Relaxed structures: AgGaGeSe4

A uniaxial stress strained AgGaGeSe4 along [100]. Positive strain is tensile. Indices refer to the conventional cell of the ordered crystal (I-4). The atoms and the rest of the lattice relaxed, so that the only stress is the imposed one.

AgGaGeSe4 (I-4), relaxed in WC (GPAW):
{"group": "I-4", "cell": {"a": 5.677, "c": 10.587}, "sites": [["Ag", "2a", 0, 0, 0], ["Ga", "2d", 0, 0.5, 0.75], ["Ge", "2b", 0, 0, 0.5], ["Se", "8g", 0.2167, 0.2514, 0.3606]]}

AgGaGeSe4 (I-4), relaxed in r2SCAN+D3(BJ)-ATM (our DFT code):
{"group": "I-4", "cell": {"a": 5.783, "c": 10.458}, "sites": [["Ag", "2a", 0, 0, 0], ["Ga", "2d", 0, 0.5, 0.75], ["Ge", "2b", 0, 0, 0.5], ["Se", "8g", 0.2217, 0.2394, 0.3621]]}

AgGaGeSe4 (I-4), relaxed in SCAN+rVV10 (VASP):
{"group": "I-4", "cell": {"a": 5.749, "c": 10.514}, "sites": [["Ag", "2a", 0, 0, 0], ["Ga", "2d", 0, 0.5, 0.75], ["Ge", "2b", 0, 0, 0.5], ["Se", "8g", 0.221, 0.2428, 0.362]]}

AgGaGeSe4 (I-4), relaxed in ωB97X (VASP):
{"group": "I-4", "cell": {"a": 5.912, "c": 10.512}, "sites": [["Ag", "2a", 0, 0, 0], ["Ga", "2d", 0, 0.5, 0.75], ["Ge", "2b", 0, 0, 0.5], ["Se", "8g", 0.2254, 0.2266, 0.3647]]}

AgGaGeSe4 (I-4), relaxed in vdW-DF-C09 (SIESTA):
{"group": "I-4", "cell": {"a": 5.722, "c": 10.681}, "sites": [["Ag", "2a", 0, 0, 0], ["Ga", "2d", 0, 0.5, 0.75], ["Ge", "2b", 0, 0, 0.5], ["Se", "8g", 0.2148, 0.2536, 0.3587]]}

AgGaGeSe4 (I-4), -1.2% uniaxial strain along [100], relaxed in r2SCAN (our DFT code):
{"group": "C2", "cell": {"a": 8.204, "b": 10.559, "c": 5.764, "beta": 134.62}, "sites": [["Ag", "2a", 0, 0.9994, 0], ["Ga", "2b", 0, 0.2495, 0.5], ["Ge", "2a", 0, 0.5005, 0], ["Se", "4c", 0.2232, 0.6371, 0.9846], ["Se", "4c", 0.2366, 0.3632, 0.4595]]}

AgGaGeSe4 (I-4), -1.2% uniaxial strain along [100], relaxed in PBEsol (our DFT code):
{"group": "C2", "cell": {"a": 7.997, "b": 10.624, "c": 5.615, "beta": 134.59}, "sites": [["Ag", "2a", 0, 0.0004, 0], ["Ga", "2b", 0, 0.7506, 0.5], ["Ge", "2a", 0, 0.4996, 0], ["Se", "4c", 0.2182, 0.3608, 0.4697], ["Se", "4c", 0.2491, 0.639, 0.0311]]}

AgGaGeSe4 (I-4), -1.2% uniaxial strain along [100], relaxed in r2SCAN+D3(BJ)-ATM (our DFT code):
{"group": "C2", "cell": {"a": 8.134, "b": 10.527, "c": 5.714, "beta": 134.62}, "sites": [["Ag", "2a", 0, 0.9995, 0], ["Ga", "2b", 0, 0.2494, 0.5], ["Ge", "2a", 0, 0.5005, 0], ["Se", "4c", 0.2211, 0.638, 0.9794], ["Se", "4c", 0.2396, 0.3623, 0.4605]]}

AgGaGeSe4 (I-4), -1.2% uniaxial strain along [100], relaxed in HSE06 (our DFT code):
{"group": "C2", "cell": {"a": 8.246, "b": 10.564, "c": 5.793, "beta": 134.62}, "sites": [["Ag", "2a", 0, 0.9993, 0], ["Ga", "2b", 0, 0.2495, 0.5], ["Ge", "2a", 0, 0.5005, 0], ["Se", "4c", 0.2236, 0.6366, 0.988], ["Se", "4c", 0.2336, 0.3637, 0.4568]]}

AgGaGeSe4 (I-4), +1.2% uniaxial strain along [100], relaxed in r2SCAN (our DFT code):
{"group": "C2", "cell": {"a": 8.297, "b": 10.419, "c": 5.83, "beta": 134.64}, "sites": [["Ag", "2a", 0, 0.0006, 0], ["Ga", "2b", 0, 0.7505, 0.5], ["Ge", "2a", 0, 0.4995, 0], ["Se", "4c", 0.2246, 0.363, 0.9886], ["Se", "4c", 0.2341, 0.6367, 0.4585]]}

AgGaGeSe4 (I-4), +1.2% uniaxial strain along [100], relaxed in PBEsol (our DFT code):
{"group": "C2", "cell": {"a": 8.077, "b": 10.508, "c": 5.672, "beta": 134.6}, "sites": [["Ag", "2a", 0, 0.9996, 0], ["Ga", "2b", 0, 0.2495, 0.5], ["Ge", "2a", 0, 0.5005, 0], ["Se", "4c", 0.2198, 0.6391, 0.4689], ["Se", "4c", 0.2467, 0.3611, 0.0272]]}

AgGaGeSe4 (I-4), +1.2% uniaxial strain along [100], relaxed in r2SCAN+D3(BJ)-ATM (our DFT code):
{"group": "C2", "cell": {"a": 8.225, "b": 10.386, "c": 5.779, "beta": 134.64}, "sites": [["Ag", "2a", 0, 0.0006, 0], ["Ga", "2b", 0, 0.7505, 0.5], ["Ge", "2a", 0, 0.4995, 0], ["Se", "4c", 0.2226, 0.362, 0.9834], ["Se", "4c", 0.2372, 0.6377, 0.4595]]}

AgGaGeSe4 (I-4), +1.2% uniaxial strain along [100], relaxed in HSE06 (our DFT code):
{"group": "C2", "cell": {"a": 8.338, "b": 10.436, "c": 5.859, "beta": 134.63}, "sites": [["Ag", "2a", 0, 0.0007, 0], ["Ga", "2b", 0, 0.7505, 0.5], ["Ge", "2a", 0, 0.4994, 0], ["Se", "4c", 0.2251, 0.3635, 0.9921], ["Se", "4c", 0.231, 0.6362, 0.4557]]}

AgGaGeSe4 (I-4), +2.4% uniaxial strain along [100], relaxed in r2SCAN (our DFT code):
{"group": "C2", "cell": {"a": 8.347, "b": 10.345, "c": 5.83, "beta": 134.3}, "sites": [["Ag", "2a", 0, 0.9987, 0], ["Ga", "2b", 0, 0.249, 0.5], ["Ge", "2a", 0, 0.501, 0], ["Se", "4c", 0.2255, 0.6371, 0.4612], ["Se", "4c", 0.2317, 0.3635, 0.0067]]}

AgGaGeSe4 (I-4), +2.4% uniaxial strain along [100], relaxed in PBEsol (our DFT code):
{"group": "C2", "cell": {"a": 8.118, "b": 10.449, "c": 5.664, "beta": 134.2}, "sites": [["Ag", "2a", 0, 0.9991, 0], ["Ga", "2b", 0, 0.2489, 0.5], ["Ge", "2a", 0, 0.501, 0], ["Se", "4c", 0.2208, 0.6392, 0.4699], ["Se", "4c", 0.2444, 0.3613, 0.024]]}

AgGaGeSe4 (I-4), +2.4% uniaxial strain along [100], relaxed in WC (GPAW):
{"group": "C2", "cell": {"a": 8.108, "b": 10.469, "c": 5.656, "beta": 134.19}, "sites": [["Ag", "2a", 0, 0.9992, 0], ["Ga", "2b", 0, 0.2488, 0.5], ["Ge", "2a", 0, 0.501, 0], ["Se", "4c", 0.2187, 0.6396, 0.4701], ["Se", "4c", 0.2466, 0.361, 0.0284]]}

AgGaGeSe4 (I-4), +2.4% uniaxial strain along [100], relaxed in r2SCAN+D3(BJ)-ATM (our DFT code):
{"group": "C2", "cell": {"a": 8.274, "b": 10.312, "c": 5.778, "beta": 134.29}, "sites": [["Ag", "2a", 0, 0.9988, 0], ["Ga", "2b", 0, 0.249, 0.5], ["Ge", "2a", 0, 0.501, 0], ["Se", "4c", 0.2234, 0.6381, 0.4623], ["Se", "4c", 0.2349, 0.3625, 0.0118]]}

AgGaGeSe4 (I-4), +2.4% uniaxial strain along [100], relaxed in SCAN+rVV10 (VASP):
{"group": "C2", "cell": {"a": 8.2, "b": 10.4, "c": 5.723, "beta": 134.12}, "sites": [["Ag", "2a", 0, 0.9998, 0], ["Ga", "2b", 0, 0.2486, 0.5], ["Ge", "2a", 0, 0.5007, 0], ["Se", "4c", 0.2219, 0.6381, 0.4647], ["Se", "4c", 0.2383, 0.3623, 0.0155]]}

AgGaGeSe4 (I-4), +2.4% uniaxial strain along [100], relaxed in HSE06 (our DFT code):
{"group": "C2", "cell": {"a": 8.386, "b": 10.37, "c": 5.857, "beta": 134.28}, "sites": [["Ag", "2a", 0, 0.0015, 0], ["Ga", "2b", 0, 0.751, 0.5], ["Ge", "2a", 0, 0.4989, 0], ["Se", "4c", 0.226, 0.3634, 0.9934], ["Se", "4c", 0.2286, 0.6359, 0.4539]]}

AgGaGeSe4 (I-4), +2.4% uniaxial strain along [100], relaxed in ωB97X (VASP):
{"group": "C2", "cell": {"a": 8.456, "b": 10.375, "c": 5.905, "beta": 134.27}, "sites": [["Ag", "2a", 0, 0.0018, 0], ["Ga", "2b", 0, 0.7509, 0.5], ["Ge", "2a", 0, 0.4988, 0], ["Se", "4c", 0.2222, 0.6349, 0.4485], ["Se", "4c", 0.2271, 0.3644, 0.0012]]}

AgGaGeSe4 (I-4), +2.4% uniaxial strain along [100], relaxed in vdW-DF-C09 (SIESTA):
{"group": "C2", "cell": {"a": 8.169, "b": 10.542, "c": 5.697, "beta": 134.17}, "sites": [["Ag", "2a", 0, 0.9993, 0], ["Ga", "2b", 0, 0.2488, 0.5], ["Ge", "2a", 0, 0.5009, 0], ["Se", "4c", 0.2162, 0.6418, 0.4704], ["Se", "4c", 0.2491, 0.3588, 0.0332]]}

AgGaGeSe4 (I-4), +2.4% uniaxial strain along [100], other dimensions held, relaxed in r2SCAN (our DFT code):
{"group": "C2", "cell": {"a": 8.35, "b": 10.488, "c": 5.834, "beta": 134.32}, "sites": [["Ag", "2a", 0, 0.9989, 0], ["Ga", "2b", 0, 0.249, 0.5], ["Ge", "2a", 0, 0.501, 0], ["Se", "4c", 0.2265, 0.6361, 0.4609], ["Se", "4c", 0.2306, 0.3644, 0.0046]]}

AgGaGeSe4 (I-4), +2.4% uniaxial strain along [100], other dimensions held, relaxed in PBEsol (our DFT code):
{"group": "C2", "cell": {"a": 8.134, "b": 10.567, "c": 5.683, "beta": 134.32}, "sites": [["Ag", "2a", 0, 0.9991, 0], ["Ga", "2b", 0, 0.2491, 0.5], ["Ge", "2a", 0, 0.5008, 0], ["Se", "4c", 0.2222, 0.6382, 0.4693], ["Se", "4c", 0.2432, 0.3623, 0.0216]]}

AgGaGeSe4 (I-4), +2.4% uniaxial strain along [100], other dimensions held, relaxed in r2SCAN+D3(BJ)-ATM (our DFT code):
{"group": "C2", "cell": {"a": 8.277, "b": 10.458, "c": 5.783, "beta": 134.32}, "sites": [["Ag", "2a", 0, 0.9989, 0], ["Ga", "2b", 0, 0.2491, 0.5], ["Ge", "2a", 0, 0.5009, 0], ["Se", "4c", 0.2245, 0.6371, 0.462], ["Se", "4c", 0.2337, 0.3634, 0.0097]]}

AgGaGeSe4 (I-4), +2.4% uniaxial strain along [100], other dimensions held, relaxed in HSE06 (our DFT code):
{"group": "C2", "cell": {"a": 8.393, "b": 10.501, "c": 5.864, "beta": 134.32}, "sites": [["Ag", "2a", 0, 0.9987, 0], ["Ga", "2b", 0, 0.2491, 0.5], ["Ge", "2a", 0, 0.501, 0], ["Se", "4c", 0.227, 0.6356, 0.4581], ["Se", "4c", 0.2274, 0.365, 0.0011]]}
